Relaxed surfaces of Mn7C3 (Pnma)

Miller indices refer to the conventional cell with roughly a = 4.5 Å, b = 7.0 Å, c = 12.0 Å. A slab's termination, or an adsorbate's site, needn't be the most stable one. Unless it was free, the lattice is the bulk crystal's, which may come from another functional.

A (101) slab with N added as an adsorbate (C24Mn56N, net moment 2.3 μB), relaxed in RPBE with the first 48 atoms held:
81
Lattice="6.9464 0 0 0 12.6182 0 0 0 22.7752" pbc="T T F"
Mn 1.737 7.163 5.94
Mn 5.21 6.086 6.33
C 0.211 6.043 6.61
C 3.262 6.043 6.61
Mn 1.737 9.521 6.631
C 3.562 0.047 6.819
C 6.857 0.047 6.819
Mn 3.784 3.972 6.838
Mn 6.636 3.972 6.838
Mn 1.737 12.202 6.769
Mn 3.85 10.726 7.042
Mn 6.569 10.726 7.042
Mn 3.876 8.033 7.096
Mn 6.544 8.033 7.096
C 1.737 3.281 7.394
Mn 1.737 5.194 7.477
Mn 0.506 1.708 7.569
Mn 2.967 1.708 7.569
Mn 5.21 0.29 7.677
C 5.21 9.382 7.678
C 1.737 10.9 8.182
C 5.21 4.488 8.307
Mn 1.737 7.553 8.427
Mn 3.9 6.012 8.589
Mn 6.52 6.012 8.589
Mn 5.21 2.575 8.67
Mn 0.502 9.577 9.071
Mn 2.971 9.577 9.071
Mn 0.453 12.193 9.096
Mn 3.021 12.193 9.096
Mn 0.5 3.645 9.163
Mn 2.974 3.645 9.163
Mn 5.21 8.091 9.31
Mn 5.21 10.68 9.328
C 3.656 1.541 9.372
C 6.764 1.541 9.372
C 0.194 7.634 9.664
C 3.279 7.634 9.664
Mn 1.737 1.547 9.951
Mn 1.737 5.661 10.036
Mn 5.21 0.498 10.238
Mn 5.21 4.612 10.323
C 3.667 11.143 10.611
C 6.753 11.143 10.611
C 0.183 4.617 10.903
C 3.291 4.617 10.903
Mn 1.737 8.097 10.947
Mn 1.737 10.686 10.964
Mn 3.967 2.506 11.119
Mn 6.435 2.525 11.111
Mn 3.903 6.573 11.174
Mn 6.486 6.58 11.18
Mn 3.957 9.19 11.187
Mn 6.469 9.188 11.23
Mn 1.736 3.586 11.606
Mn 0.447 0.144 11.691
Mn 3.059 0.129 11.704
Mn 5.223 11.23 11.841
C 1.789 1.669 11.976
C 5.191 7.866 12.023
C 1.692 9.39 12.547
Mn 1.708 5.883 12.586
Mn 3.971 4.453 12.721
Mn 6.429 4.47 12.704
Mn 5.231 0.945 12.823
C 5.226 2.877 12.896
Mn 3.033 8.054 13.205
Mn 3.094 10.7 13.168
Mn 0.468 10.754 13.261
Mn 0.337 2.194 13.427
C 3.361 6.128 13.441
C 0.066 6.177 13.407
Mn 5.09 9.236 13.441
Mn 3.203 2.174 13.463
Mn 5.178 6.628 13.495
C 6.774 0.138 13.648
Mn 0.365 8.166 13.556
C 3.728 0.037 13.668
Mn 1.783 0.077 13.929
Mn 5.306 11.554 14.346
N 6.363 9.881 14.513
